Relaxed surfaces of Pd3Se4 (Fd-3m)

Miller indices refer to the conventional cell with roughly a = 10.6 Å. A slab's termination, or an adsorbate's site, needn't be the most stable one. Unless it was free, the lattice is the bulk crystal's, which may come from another functional.

A (111) slab (24 Pd and 32 Se atoms), relaxed in RPBE:
56
Lattice="7.5939 0 0 0 13.153 0 0 0 26.6808" pbc="T T F"
Pd 5.695 3.912 7.495
Se 5.695 1.689 8.636
Se 1.898 8.308 8.646
Se 1.898 1.309 8.893
Se 0.041 4.617 8.878
Se 3.756 4.617 8.878
Se 5.695 7.885 8.944
Se 3.809 11.159 8.855
Se 7.582 11.159 8.855
Pd 1.898 6.121 9.861
Pd 5.695 12.389 9.97
Pd 0.008 2.414 10.209
Pd 3.788 2.414 10.209
Pd 5.695 5.679 10.239
Pd 0.009 8.996 10.224
Pd 3.788 8.996 10.224
Pd 1.898 12.24 10.165
Se 3.801 0.185 11.483
Se 7.59 0.185 11.483
Se 5.695 3.473 11.547
Se 1.898 10.086 11.513
Se 3.851 6.809 11.636
Se 7.54 6.809 11.636
Se 1.898 3.089 11.788
Se 5.695 9.665 11.822
Pd 1.898 5.469 12.619
Pd 5.695 12.019 12.714
Pd 1.898 1.092 13.332
Pd 5.695 7.676 13.348
Pd 1.898 9.903 13.967
Pd 5.695 3.3 14.062
Se 5.695 5.679 14.893
Se 1.898 12.257 14.858
Se 0.054 1.96 15.045
Se 3.743 1.96 15.045
Se 1.898 5.296 15.134
Se 0.004 8.584 15.198
Se 3.793 8.584 15.198
Se 5.695 11.836 15.168
Pd 1.898 3.09 16.442
Pd 3.805 6.354 16.472
Pd 7.585 6.354 16.472
Pd 5.695 9.682 16.516
Pd 3.806 12.926 16.456
Pd 7.585 12.926 16.456
Pd 1.898 9.533 16.711
Pd 5.695 2.647 16.82
Se 1.898 0.883 17.737
Se 3.838 4.151 17.803
Se 7.553 4.151 17.803
Se 5.695 7.46 17.788
Se 0.012 10.762 17.826
Se 3.785 10.762 17.826
Se 5.695 0.461 18.034
Se 1.898 7.08 18.045
Pd 1.898 4.857 19.185

A (111) slab with C added as an adsorbate (1 C, 24 Pd and 32 Se atoms), relaxed in RPBE with the first 39 atoms held:
57
Lattice="7.5939 0 0 0 13.153 0 0 0 26.6808" pbc="T T F"
Pd 5.695 3.912 6.245
Se 5.695 1.689 7.386
Se 1.898 8.308 7.396
Se 1.898 1.309 7.643
Se 0.041 4.617 7.628
Se 3.756 4.617 7.628
Se 3.809 11.159 7.605
Se 7.582 11.159 7.605
Se 5.695 7.885 7.694
Pd 1.898 6.121 8.611
Pd 5.695 12.389 8.72
Pd 1.898 12.24 8.915
Pd 0.008 2.414 8.959
Pd 3.788 2.414 8.959
Pd 5.695 5.679 8.989
Pd 0.009 8.996 8.974
Pd 3.788 8.996 8.974
Se 3.801 0.185 10.233
Se 7.59 0.185 10.233
Se 5.695 3.473 10.297
Se 1.898 10.086 10.263
Se 3.851 6.809 10.386
Se 7.54 6.809 10.386
Se 1.898 3.089 10.538
Se 5.695 9.665 10.572
Pd 1.898 5.469 11.369
Pd 5.695 12.019 11.464
Pd 1.898 1.092 12.082
Pd 5.695 7.676 12.098
Pd 1.898 9.903 12.717
Pd 5.695 3.3 12.812
Se 5.695 5.679 13.643
Se 1.898 12.257 13.608
Se 0.054 1.96 13.795
Se 3.743 1.96 13.795
Se 1.898 5.296 13.884
Se 0.004 8.584 13.948
Se 3.793 8.584 13.948
Se 5.695 11.836 13.918
Pd 1.908 3.136 15.167
Pd 0.012 6.39 15.207
Pd 3.76 12.84 15.151
Pd 7.544 12.952 15.237
Pd 3.755 6.401 15.25
Pd 5.681 9.691 15.263
Pd 1.839 9.451 15.464
Pd 4.806 2.537 16.152
Se 5.71 7.462 16.524
Se 3.698 10.743 16.552
Se 7.593 10.773 16.574
Se 5.577 0.283 16.742
Se 3.401 4.479 16.817
Se 1.818 7.097 16.841
Se 1.372 1.348 17.006
Pd 0.855 4.633 17.26
C 0.418 2.772 17.652
Se 6.311 3.319 18.09

A (111) slab with C added as an adsorbate (1 C, 24 Pd and 32 Se atoms), relaxed in RPBE with the first 39 atoms held:
57
Lattice="7.5939 0 0 0 13.153 0 0 0 26.6808" pbc="T T F"
Pd 5.695 3.912 6.245
Se 5.695 1.689 7.386
Se 1.898 8.308 7.396
Se 1.898 1.309 7.643
Se 0.041 4.617 7.628
Se 3.756 4.617 7.628
Se 3.809 11.159 7.605
Se 7.582 11.159 7.605
Se 5.695 7.885 7.694
Pd 1.898 6.121 8.611
Pd 5.695 12.389 8.72
Pd 1.898 12.24 8.915
Pd 0.008 2.414 8.959
Pd 3.788 2.414 8.959
Pd 5.695 5.679 8.989
Pd 0.009 8.996 8.974
Pd 3.788 8.996 8.974
Se 3.801 0.185 10.233
Se 7.59 0.185 10.233
Se 5.695 3.473 10.297
Se 1.898 10.086 10.263
Se 3.851 6.809 10.386
Se 7.54 6.809 10.386
Se 1.898 3.089 10.538
Se 5.695 9.665 10.572
Pd 1.898 5.469 11.369
Pd 5.695 12.019 11.464
Pd 1.898 1.092 12.082
Pd 5.695 7.676 12.098
Pd 1.898 9.903 12.717
Pd 5.695 3.3 12.812
Se 5.695 5.679 13.643
Se 1.898 12.257 13.608
Se 0.054 1.96 13.795
Se 3.743 1.96 13.795
Se 1.898 5.296 13.884
Se 0.004 8.584 13.948
Se 3.793 8.584 13.948
Se 5.695 11.836 13.918
Pd 1.898 3.102 15.052
Pd 0.044 6.255 15.246
Pd 3.753 6.255 15.246
Pd 5.695 9.697 15.22
Pd 3.808 12.927 15.196
Pd 7.583 12.927 15.196
Pd 1.898 9.469 15.461
Se 1.898 0.991 16.412
Se 0.008 10.729 16.559
Se 3.789 10.729 16.559
Se 5.695 0.441 16.782
Se 1.898 7.029 16.76
Se 5.695 6.553 16.898
Pd 5.695 2.858 17.083
Pd 1.898 4.689 17.428
C 5.695 4.845 17.821
Se 4.072 4.107 18.581
Se 7.318 4.107 18.581

A (111) slab with C added as an adsorbate (1 C, 24 Pd and 32 Se atoms), relaxed in RPBE with the first 39 atoms held:
57
Lattice="7.5939 0 0 0 13.153 0 0 0 26.6808" pbc="T T F"
Pd 5.695 3.912 6.245
Se 5.695 1.689 7.386
Se 1.898 8.308 7.396
Se 1.898 1.309 7.643
Se 0.041 4.617 7.628
Se 3.756 4.617 7.628
Se 3.809 11.159 7.605
Se 7.582 11.159 7.605
Se 5.695 7.885 7.694
Pd 1.898 6.121 8.611
Pd 5.695 12.389 8.72
Pd 1.898 12.24 8.915
Pd 0.008 2.414 8.959
Pd 3.788 2.414 8.959
Pd 5.695 5.679 8.989
Pd 0.009 8.996 8.974
Pd 3.788 8.996 8.974
Se 3.801 0.185 10.233
Se 7.59 0.185 10.233
Se 5.695 3.473 10.297
Se 1.898 10.086 10.263
Se 3.851 6.809 10.386
Se 7.54 6.809 10.386
Se 1.898 3.089 10.538
Se 5.695 9.665 10.572
Pd 1.898 5.469 11.369
Pd 5.695 12.019 11.464
Pd 1.898 1.092 12.082
Pd 5.695 7.676 12.098
Pd 1.898 9.903 12.717
Pd 5.695 3.3 12.812
Se 5.695 5.679 13.643
Se 1.898 12.257 13.608
Se 0.054 1.96 13.795
Se 3.743 1.96 13.795
Se 1.898 5.296 13.884
Se 0.004 8.584 13.948
Se 3.793 8.584 13.948
Se 5.695 11.836 13.918
Pd 1.913 3.096 15.151
Pd 0.001 6.377 15.196
Pd 3.782 6.352 15.238
Pd 0.006 12.922 15.211
Pd 3.794 12.973 15.189
Pd 5.692 9.676 15.261
Pd 1.878 9.447 15.458
Pd 6.007 3.666 15.7
Se 1.895 0.93 16.471
Se 5.717 7.445 16.544
Se 3.736 10.75 16.538
Se 3.653 4.247 16.624
Se 0.028 10.733 16.564
Se 1.868 6.888 16.835
Se 5.647 0.461 16.884
C 6.169 2.256 17.016
Pd 0.742 4.647 17.222
Se 7.389 2.695 18.314

A (111) slab with O added as an adsorbate (1 O, 24 Pd and 32 Se atoms), relaxed in RPBE with the first 29 atoms held:
57
Lattice="7.5939 0 0 0 13.153 0 0 0 26.6808" pbc="T T F"
Pd 5.695 3.901 6.243
Se 5.695 1.685 7.39
Se 1.898 8.309 7.396
Se 1.898 1.311 7.643
Se 0.038 4.62 7.628
Se 3.759 4.62 7.628
Se 3.808 11.162 7.604
Se 7.583 11.162 7.604
Se 5.695 7.887 7.693
Pd 1.898 6.122 8.61
Pd 5.695 12.39 8.72
Pd 1.898 12.242 8.915
Pd 0.008 2.416 8.959
Pd 3.789 2.416 8.959
Pd 5.695 5.681 8.99
Pd 0.008 8.998 8.973
Pd 3.788 8.998 8.973
Se 3.8 0.188 10.235
Se 7.591 0.188 10.235
Se 5.695 3.475 10.299
Se 1.898 10.087 10.263
Se 3.852 6.812 10.386
Se 7.539 6.812 10.386
Se 1.898 3.092 10.538
Se 5.695 9.669 10.571
Pd 1.898 5.472 11.368
Pd 5.695 12.022 11.464
Pd 1.898 1.09 12.082
Pd 5.695 7.679 12.099
Pd 1.898 9.941 12.725
Pd 5.695 3.355 12.775
Se 5.695 5.71 13.639
Se 0.033 1.938 13.687
Se 3.764 1.938 13.687
Se 1.898 12.307 13.696
Se 1.898 5.349 13.879
Se 5.695 11.83 13.928
Se 0.048 8.599 14.083
Se 3.749 8.599 14.083
Pd 1.898 3.068 14.978
Pd 0.004 6.315 15.306
Pd 3.793 6.315 15.306
Pd 5.695 9.694 15.339
Pd 3.838 12.992 15.292
Pd 7.553 12.992 15.292
Pd 5.695 2.54 15.402
Pd 1.898 9.703 15.461
Se 3.926 4.013 16.431
Se 7.465 4.013 16.431
Se 5.695 7.45 16.601
Se 0.006 10.812 16.643
Se 3.791 10.812 16.643
Se 1.898 1.135 16.659
Se 5.695 0.512 16.858
Se 1.898 6.837 17.012
Pd 1.898 3.528 17.769
O 1.898 5.63 18.276

A (111) slab with O added as an adsorbate (1 O, 24 Pd and 32 Se atoms), relaxed in RPBE with the first 29 atoms held:
57
Lattice="7.5939 0 0 0 13.153 0 0 0 26.6808" pbc="T T F"
Pd 5.695 3.901 6.243
Se 5.695 1.685 7.39
Se 1.898 8.309 7.396
Se 1.898 1.311 7.643
Se 0.038 4.62 7.628
Se 3.759 4.62 7.628
Se 3.808 11.162 7.604
Se 7.583 11.162 7.604
Se 5.695 7.887 7.693
Pd 1.898 6.122 8.61
Pd 5.695 12.39 8.72
Pd 1.898 12.242 8.915
Pd 0.008 2.416 8.959
Pd 3.789 2.416 8.959
Pd 5.695 5.681 8.99
Pd 0.008 8.998 8.973
Pd 3.788 8.998 8.973
Se 3.8 0.188 10.235
Se 7.591 0.188 10.235
Se 5.695 3.475 10.299
Se 1.898 10.087 10.263
Se 3.852 6.812 10.386
Se 7.539 6.812 10.386
Se 1.898 3.092 10.538
Se 5.695 9.669 10.571
Pd 1.898 5.472 11.368
Pd 5.695 12.022 11.464
Pd 1.898 1.09 12.082
Pd 5.695 7.679 12.099
Pd 1.898 9.887 12.731
Pd 5.695 3.317 12.818
Se 1.898 12.248 13.604
Se 5.695 5.693 13.691
Se 0.047 1.957 13.778
Se 3.75 1.957 13.778
Se 1.898 5.248 13.832
Se 5.695 11.868 13.901
Se 3.8 8.582 14.025
Se 7.591 8.582 14.025
Pd 1.898 3.072 15.159
Pd 3.806 12.935 15.204
Pd 7.585 12.935 15.204
Pd 0.033 6.319 15.266
Pd 3.764 6.319 15.266
Pd 5.695 9.737 15.341
Pd 1.898 9.569 15.503
Pd 5.695 2.656 15.568
Se 1.898 0.883 16.486
Se 0.016 4.11 16.567
Se 3.781 4.11 16.567
Se 5.695 7.438 16.553
Se 0.019 10.81 16.619
Se 3.778 10.81 16.619
Se 5.695 0.475 16.78
Se 1.898 7.078 16.813
Pd 1.898 4.907 18.016
O 5.695 7.348 18.219

A (111) slab (24 Pd and 32 Se atoms), relaxed in RPBE with the first 29 atoms held:
56
Lattice="7.5939 0 0 0 13.153 0 0 0 26.6808" pbc="T T F"
Pd 5.695 3.901 6.243
Se 5.695 1.685 7.39
Se 1.898 8.309 7.396
Se 1.898 1.311 7.643
Se 0.038 4.62 7.628
Se 3.759 4.62 7.628
Se 3.808 11.162 7.604
Se 7.583 11.162 7.604
Se 5.695 7.887 7.693
Pd 1.898 6.122 8.61
Pd 5.695 12.39 8.72
Pd 1.898 12.242 8.915
Pd 0.008 2.416 8.959
Pd 3.789 2.416 8.959
Pd 5.695 5.681 8.99
Pd 0.008 8.998 8.973
Pd 3.788 8.998 8.973
Se 3.8 0.188 10.235
Se 7.591 0.188 10.235
Se 5.695 3.475 10.299
Se 1.898 10.087 10.263
Se 3.852 6.812 10.386
Se 7.539 6.812 10.386
Se 1.898 3.092 10.538
Se 5.695 9.669 10.571
Pd 1.898 5.472 11.368
Pd 5.695 12.022 11.464
Pd 1.898 1.09 12.082
Pd 5.695 7.679 12.099
Pd 1.898 9.962 12.742
Pd 5.695 3.337 12.786
Se 5.695 5.684 13.683
Se 1.898 12.3 13.686
Se 0.017 1.969 13.756
Se 3.78 1.969 13.756
Se 1.898 5.356 13.863
Se 0.001 8.604 13.935
Se 3.796 8.604 13.935
Se 5.695 11.849 13.91
Pd 1.898 3.113 15.03
Pd 0.011 6.376 15.242
Pd 3.786 6.376 15.242
Pd 3.832 12.966 15.247
Pd 7.559 12.966 15.247
Pd 5.695 9.697 15.26
Pd 5.695 2.697 15.526
Pd 1.898 9.49 15.48
Se 1.898 1.004 16.543
Se 5.695 7.477 16.546
Se 0.01 4.098 16.559
Se 3.787 4.098 16.559
Se 0.008 10.783 16.571
Se 3.789 10.783 16.571
Se 1.898 7.215 16.72
Se 5.695 0.52 16.8
Pd 1.898 3.167 17.892

A (111) slab with OH added as an adsorbate (1 H, 1 O, 24 Pd and 32 Se atoms), relaxed in RPBE with the first 29 atoms held:
58
Lattice="7.5939 0 0 0 13.153 0 0 0 26.6808" pbc="T T F"
Pd 5.695 3.901 6.243
Se 5.695 1.685 7.39
Se 1.898 8.309 7.396
Se 1.898 1.311 7.643
Se 0.038 4.62 7.628
Se 3.759 4.62 7.628
Se 3.808 11.162 7.604
Se 7.583 11.162 7.604
Se 5.695 7.887 7.693
Pd 1.898 6.122 8.61
Pd 5.695 12.39 8.72
Pd 1.898 12.242 8.915
Pd 0.008 2.416 8.959
Pd 3.789 2.416 8.959
Pd 5.695 5.681 8.99
Pd 0.008 8.998 8.973
Pd 3.788 8.998 8.973
Se 3.8 0.188 10.235
Se 7.591 0.188 10.235
Se 5.695 3.475 10.299
Se 1.898 10.087 10.263
Se 3.852 6.812 10.386
Se 7.539 6.812 10.386
Se 1.898 3.092 10.538
Se 5.695 9.669 10.571
Pd 1.898 5.472 11.368
Pd 5.695 12.022 11.464
Pd 1.898 1.09 12.082
Pd 5.695 7.679 12.099
Pd 1.89 9.89 12.7
Pd 5.691 3.302 12.814
Se 5.688 5.68 13.638
Se 1.892 12.245 13.598
Se 0.041 1.934 13.774
Se 3.747 1.936 13.78
Se 1.891 5.275 13.876
Se 5.688 11.806 13.925
Se 0.016 8.552 14.001
Se 3.763 8.552 14.003
Pd 1.89 3.053 15.144
Pd 3.792 6.305 15.239
Pd 7.583 6.305 15.239
Pd 3.806 12.912 15.208
Pd 7.569 12.913 15.207
Pd 5.687 9.649 15.29
Pd 1.89 9.61 15.421
Pd 5.685 2.635 15.553
Se 1.89 0.861 16.478
Se 0.014 4.111 16.533
Se 3.762 4.113 16.538
Se 5.688 7.42 16.554
Se 0.006 10.758 16.584
Se 3.775 10.757 16.585
Se 5.688 0.472 16.783
Se 1.891 6.809 16.889
Pd 1.883 4.706 18.169
H 1.847 2.395 19.275
O 1.867 3.317 19.583

A (111) slab with OH added as an adsorbate (1 H, 1 O, 24 Pd and 32 Se atoms), relaxed in RPBE with the first 29 atoms held:
58
Lattice="7.5939 0 0 0 13.153 0 0 0 26.6808" pbc="T T F"
Pd 5.695 3.901 6.243
Se 5.695 1.685 7.39
Se 1.898 8.309 7.396
Se 1.898 1.311 7.643
Se 0.038 4.62 7.628
Se 3.759 4.62 7.628
Se 3.808 11.162 7.604
Se 7.583 11.162 7.604
Se 5.695 7.887 7.693
Pd 1.898 6.122 8.61
Pd 5.695 12.39 8.72
Pd 1.898 12.242 8.915
Pd 0.008 2.416 8.959
Pd 3.789 2.416 8.959
Pd 5.695 5.681 8.99
Pd 0.008 8.998 8.973
Pd 3.788 8.998 8.973
Se 3.8 0.188 10.235
Se 7.591 0.188 10.235
Se 5.695 3.475 10.299
Se 1.898 10.087 10.263
Se 3.852 6.812 10.386
Se 7.539 6.812 10.386
Se 1.898 3.092 10.538
Se 5.695 9.669 10.571
Pd 1.898 5.472 11.368
Pd 5.695 12.022 11.464
Pd 1.898 1.09 12.082
Pd 5.695 7.679 12.099
Pd 1.842 9.946 12.715
Pd 5.658 3.213 12.827
Se 3.735 1.907 13.706
Se 0.055 1.978 13.72
Se 5.705 5.623 13.658
Se 1.85 12.308 13.661
Se 1.874 5.284 13.881
Se 7.531 8.667 13.855
Se 5.713 11.849 13.87
Se 3.724 8.558 13.987
Pd 1.889 3.086 15.098
Pd 0.019 6.415 15.15
Pd 3.797 6.315 15.238
Pd 5.642 9.711 15.226
Pd 3.79 12.982 15.173
Pd 7.487 13.02 15.206
Pd 1.817 9.555 15.431
Se 5.723 7.483 16.479
Se 3.709 10.808 16.527
Se 7.538 10.821 16.54
Se 1.701 1.038 16.574
Se 3.528 4.181 16.691
Se 5.566 0.631 16.776
Se 1.86 6.933 16.808
Pd 5.831 2.987 17.286
Pd 1.133 4.613 17.482
O 6.602 4.946 17.953
Se 0.432 2.393 18.257
H 6.517 4.993 18.923

A (111) slab with H added as an adsorbate (1 H, 24 Pd and 32 Se atoms), relaxed in RPBE with the first 29 atoms held:
57
Lattice="7.5939 0 0 0 13.153 0 0 0 26.6808" pbc="T T F"
Pd 5.695 3.901 6.243
Se 5.695 1.685 7.39
Se 1.898 8.309 7.396
Se 1.898 1.311 7.643
Se 0.038 4.62 7.628
Se 3.759 4.62 7.628
Se 3.808 11.162 7.604
Se 7.583 11.162 7.604
Se 5.695 7.887 7.693
Pd 1.898 6.122 8.61
Pd 5.695 12.39 8.72
Pd 1.898 12.242 8.915
Pd 0.008 2.416 8.959
Pd 3.789 2.416 8.959
Pd 5.695 5.681 8.99
Pd 0.008 8.998 8.973
Pd 3.788 8.998 8.973
Se 3.8 0.188 10.235
Se 7.591 0.188 10.235
Se 5.695 3.475 10.299
Se 1.898 10.087 10.263
Se 3.852 6.812 10.386
Se 7.539 6.812 10.386
Se 1.898 3.092 10.538
Se 5.695 9.669 10.571
Pd 1.898 5.472 11.368
Pd 5.695 12.022 11.464
Pd 1.898 1.09 12.082
Pd 5.695 7.679 12.099
Pd 1.948 10.006 12.703
Pd 5.926 3.238 12.858
Se 2.011 12.343 13.634
Se 5.732 5.655 13.662
Se 0.282 1.962 13.783
Se 7.585 8.727 13.779
Se 1.87 5.317 13.906
Se 3.824 8.599 13.888
Se 5.749 11.914 13.922
Se 4.174 2.208 14.346
Pd 0.024 6.511 15.134
Pd 3.797 6.388 15.222
Pd 5.707 9.718 15.207
Pd 0.093 12.968 15.195
Pd 1.906 3.192 15.287
Pd 3.883 12.963 15.273
Pd 1.866 9.458 15.402
Se 1.946 0.957 16.539
Pd 5.269 2.775 16.51
Se 5.737 7.497 16.495
Se 3.745 10.715 16.51
Se 0.033 10.771 16.53
Se 5.836 0.414 16.81
Se 3.466 4.453 16.831
Se 1.893 7.066 16.772
Pd 0.69 4.943 17.314
Se 6.633 3.506 18.468
H 7.428 2.265 18.689

A (111) slab with H added as an adsorbate (1 H, 24 Pd and 32 Se atoms), relaxed in RPBE with the first 29 atoms held:
57
Lattice="7.5939 0 0 0 13.153 0 0 0 26.6808" pbc="T T F"
Pd 5.695 3.901 6.243
Se 5.695 1.685 7.39
Se 1.898 8.309 7.396
Se 1.898 1.311 7.643
Se 0.038 4.62 7.628
Se 3.759 4.62 7.628
Se 3.808 11.162 7.604
Se 7.583 11.162 7.604
Se 5.695 7.887 7.693
Pd 1.898 6.122 8.61
Pd 5.695 12.39 8.72
Pd 1.898 12.242 8.915
Pd 0.008 2.416 8.959
Pd 3.789 2.416 8.959
Pd 5.695 5.681 8.99
Pd 0.008 8.998 8.973
Pd 3.788 8.998 8.973
Se 3.8 0.188 10.235
Se 7.591 0.188 10.235
Se 5.695 3.475 10.299
Se 1.898 10.087 10.263
Se 3.852 6.812 10.386
Se 7.539 6.812 10.386
Se 1.898 3.092 10.538
Se 5.695 9.669 10.571
Pd 1.898 5.472 11.368
Pd 5.695 12.022 11.464
Pd 1.898 1.09 12.082
Pd 5.695 7.679 12.099
Pd 1.926 9.903 12.713
Pd 5.621 3.319 12.803
Se 1.919 12.26 13.606
Se 3.662 1.945 13.741
Se 5.713 5.686 13.663
Se 7.533 1.972 13.938
Se 1.915 5.302 13.891
Se 3.827 8.585 13.938
Se 5.72 11.839 13.921
Se 0.036 8.588 13.961
Pd 1.887 3.088 15.191
Pd 0.021 6.366 15.249
Pd 3.815 6.368 15.237
Pd 0.028 12.899 15.218
Pd 3.826 12.943 15.199
Pd 5.72 9.685 15.272
Pd 1.93 9.554 15.455
Pd 5.712 2.728 15.552
Se 1.922 0.884 16.494
Se 3.814 4.145 16.551
Se 0.028 4.164 16.573
Se 5.708 7.469 16.552
Se 0.039 10.744 16.593
Se 3.816 10.783 16.578
Se 5.73 0.509 16.743
Se 1.931 7.16 16.779
Pd 1.848 5.021 18.079
H 0.699 5.656 18.919

A (111) slab with CO added as an adsorbate (1 C, 1 O, 24 Pd and 32 Se atoms), relaxed in RPBE with the first 29 atoms held:
58
Lattice="7.5939 0 0 0 13.153 0 0 0 26.6808" pbc="T T F"
Pd 5.695 3.901 6.243
Se 5.695 1.685 7.39
Se 1.898 8.309 7.396
Se 1.898 1.311 7.643
Se 0.038 4.62 7.628
Se 3.759 4.62 7.628
Se 3.808 11.162 7.604
Se 7.583 11.162 7.604
Se 5.695 7.887 7.693
Pd 1.898 6.122 8.61
Pd 5.695 12.39 8.72
Pd 1.898 12.242 8.915
Pd 0.008 2.416 8.959
Pd 3.789 2.416 8.959
Pd 5.695 5.681 8.99
Pd 0.008 8.998 8.973
Pd 3.788 8.998 8.973
Se 3.8 0.188 10.235
Se 7.591 0.188 10.235
Se 5.695 3.475 10.299
Se 1.898 10.087 10.263
Se 3.852 6.812 10.386
Se 7.539 6.812 10.386
Se 1.898 3.092 10.538
Se 5.695 9.669 10.571
Pd 1.898 5.472 11.368
Pd 5.695 12.022 11.464
Pd 1.898 1.09 12.082
Pd 5.695 7.679 12.099
Pd 1.892 9.883 12.706
Pd 5.693 3.303 12.795
Se 5.692 5.675 13.629
Se 1.894 12.238 13.59
Se 0.037 1.934 13.815
Se 3.756 1.936 13.821
Se 1.894 5.261 13.877
Se 5.691 11.799 13.92
Se 0.018 8.544 13.986
Se 3.769 8.546 13.985
Pd 1.894 3.061 15.187
Pd 3.8 6.304 15.223
Pd 7.582 6.302 15.225
Pd 3.797 12.892 15.199
Pd 7.584 12.893 15.198
Pd 5.691 9.645 15.278
Pd 1.893 9.558 15.438
Pd 5.69 2.697 15.545
Se 1.893 0.847 16.485
Se 3.8 4.121 16.537
Se 7.58 4.117 16.538
Se 5.691 7.412 16.539
Se 0.01 10.741 16.578
Se 3.777 10.739 16.579
Se 5.691 0.476 16.738
Se 1.896 6.863 16.85
Pd 1.901 4.861 18.321
C 1.907 3.586 19.786
O 1.91 2.865 20.684

A (111) slab with CO added as an adsorbate (1 C, 1 O, 24 Pd and 32 Se atoms), relaxed in RPBE with the first 29 atoms held:
58
Lattice="7.5939 0 0 0 13.153 0 0 0 26.6808" pbc="T T F"
Pd 5.695 3.901 6.243
Se 5.695 1.685 7.39
Se 1.898 8.309 7.396
Se 1.898 1.311 7.643
Se 0.038 4.62 7.628
Se 3.759 4.62 7.628
Se 3.808 11.162 7.604
Se 7.583 11.162 7.604
Se 5.695 7.887 7.693
Pd 1.898 6.122 8.61
Pd 5.695 12.39 8.72
Pd 1.898 12.242 8.915
Pd 0.008 2.416 8.959
Pd 3.789 2.416 8.959
Pd 5.695 5.681 8.99
Pd 0.008 8.998 8.973
Pd 3.788 8.998 8.973
Se 3.8 0.188 10.235
Se 7.591 0.188 10.235
Se 5.695 3.475 10.299
Se 1.898 10.087 10.263
Se 3.852 6.812 10.386
Se 7.539 6.812 10.386
Se 1.898 3.092 10.538
Se 5.695 9.669 10.571
Pd 1.898 5.472 11.368
Pd 5.695 12.022 11.464
Pd 1.898 1.09 12.082
Pd 5.695 7.679 12.099
Pd 1.898 9.889 12.72
Pd 5.695 3.32 12.78
Se 5.695 5.672 13.642
Se 1.898 12.245 13.601
Se 0.015 1.935 13.842
Se 3.782 1.935 13.842
Se 1.898 5.275 13.87
Se 5.695 11.812 13.92
Se 0.008 8.563 13.954
Se 3.789 8.563 13.954
Pd 1.898 3.058 15.151
Pd 0.007 6.338 15.213
Pd 3.79 6.338 15.213
Pd 3.799 12.895 15.203
Pd 7.592 12.895 15.203
Pd 5.695 9.659 15.27
Pd 5.695 2.777 15.539
Pd 1.898 9.495 15.471
Se 1.898 0.862 16.481
Se 0.076 4.15 16.545
Se 3.721 4.15 16.545
Se 5.695 7.434 16.532
Se 0.014 10.74 16.578
Se 3.783 10.74 16.578
Se 5.695 0.53 16.713
Se 1.898 7.049 16.772
Pd 1.898 4.985 18.344
C 1.898 5.519 20.223
O 1.898 5.972 21.283

A (111) slab (24 Pd and 32 Se atoms), relaxed in RPBE with the first 29 atoms held:
56
Lattice="7.5939 0 0 0 13.153 0 0 0 26.6808" pbc="T T F"
Pd 5.695 3.901 6.243
Se 5.695 1.685 7.39
Se 1.898 8.309 7.396
Se 1.898 1.311 7.643
Se 0.038 4.62 7.628
Se 3.759 4.62 7.628
Se 3.808 11.162 7.604
Se 7.583 11.162 7.604
Se 5.695 7.887 7.693
Pd 1.898 6.122 8.61
Pd 5.695 12.39 8.72
Pd 1.898 12.242 8.915
Pd 0.008 2.416 8.959
Pd 3.789 2.416 8.959
Pd 5.695 5.681 8.99
Pd 0.008 8.998 8.973
Pd 3.788 8.998 8.973
Se 3.8 0.188 10.235
Se 7.591 0.188 10.235
Se 5.695 3.475 10.299
Se 1.898 10.087 10.263
Se 3.852 6.812 10.386
Se 7.539 6.812 10.386
Se 1.898 3.092 10.538
Se 5.695 9.669 10.571
Pd 1.898 5.472 11.368
Pd 5.695 12.022 11.464
Pd 1.898 1.09 12.082
Pd 5.695 7.679 12.099
Pd 1.897 9.897 12.714
Pd 5.694 3.303 12.812
Se 5.695 5.682 13.646
Se 1.9 12.252 13.609
Se 0.051 1.954 13.791
Se 3.745 1.953 13.791
Se 1.896 5.295 13.884
Se 5.695 11.838 13.923
Se 0.007 8.585 13.954
Se 3.788 8.585 13.954
Pd 1.898 3.09 15.187
Pd 3.804 6.355 15.224
Pd 7.583 6.355 15.225
Pd 3.806 12.925 15.212
Pd 7.586 12.926 15.21
Pd 5.695 9.684 15.269
Pd 1.898 9.539 15.458
Pd 5.693 2.636 15.557
Se 1.899 0.886 16.486
Se 7.548 4.148 16.55
Se 3.84 4.15 16.549
Se 5.693 7.462 16.542
Se 0.014 10.761 16.58
Se 3.783 10.76 16.581
Se 5.696 0.465 16.792
Se 1.896 7.074 16.795
Pd 1.897 4.843 17.932

A (111) slab with S added as an adsorbate (24 Pd, 1 S and 32 Se atoms), relaxed in RPBE with the first 29 atoms held:
57
Lattice="7.5939 0 0 0 13.153 0 0 0 26.6808" pbc="T T F"
Pd 5.695 3.901 6.243
Se 5.695 1.685 7.39
Se 1.898 8.309 7.396
Se 1.898 1.311 7.643
Se 0.038 4.62 7.628
Se 3.759 4.62 7.628
Se 3.808 11.162 7.604
Se 7.583 11.162 7.604
Se 5.695 7.887 7.693
Pd 1.898 6.122 8.61
Pd 5.695 12.39 8.72
Pd 1.898 12.242 8.915
Pd 0.008 2.416 8.959
Pd 3.789 2.416 8.959
Pd 5.695 5.681 8.99
Pd 0.008 8.998 8.973
Pd 3.788 8.998 8.973
Se 3.8 0.188 10.235
Se 7.591 0.188 10.235
Se 5.695 3.475 10.299
Se 1.898 10.087 10.263
Se 3.852 6.812 10.386
Se 7.539 6.812 10.386
Se 1.898 3.092 10.538
Se 5.695 9.669 10.571
Pd 1.898 5.472 11.368
Pd 5.695 12.022 11.464
Pd 1.898 1.09 12.082
Pd 5.695 7.679 12.099
Pd 1.905 9.968 12.707
Pd 5.915 3.265 12.876
Se 1.971 12.319 13.617
Se 5.726 5.666 13.69
Se 0.261 1.955 13.765
Se 7.541 8.705 13.786
Se 1.841 5.31 13.919
Se 3.79 8.582 13.898
Se 5.72 11.91 13.894
Se 4.12 2.108 14.163
Pd 1.899 3.153 15.242
Pd 3.763 6.384 15.248
Pd 0.017 6.514 15.182
Pd 5.663 9.727 15.19
Pd 3.836 12.932 15.243
Pd 0.055 12.958 15.171
Pd 1.826 9.45 15.409
Pd 5.213 2.758 16.349
Se 1.911 0.944 16.514
Se 5.695 7.536 16.494
Se 3.709 10.705 16.51
Se 7.576 10.777 16.524
Se 5.794 0.403 16.772
Se 3.402 4.427 16.84
Se 1.887 7.084 16.829
Pd 0.826 4.837 17.357
Se 6.659 3.246 18.318
S 6.632 5.397 18.716
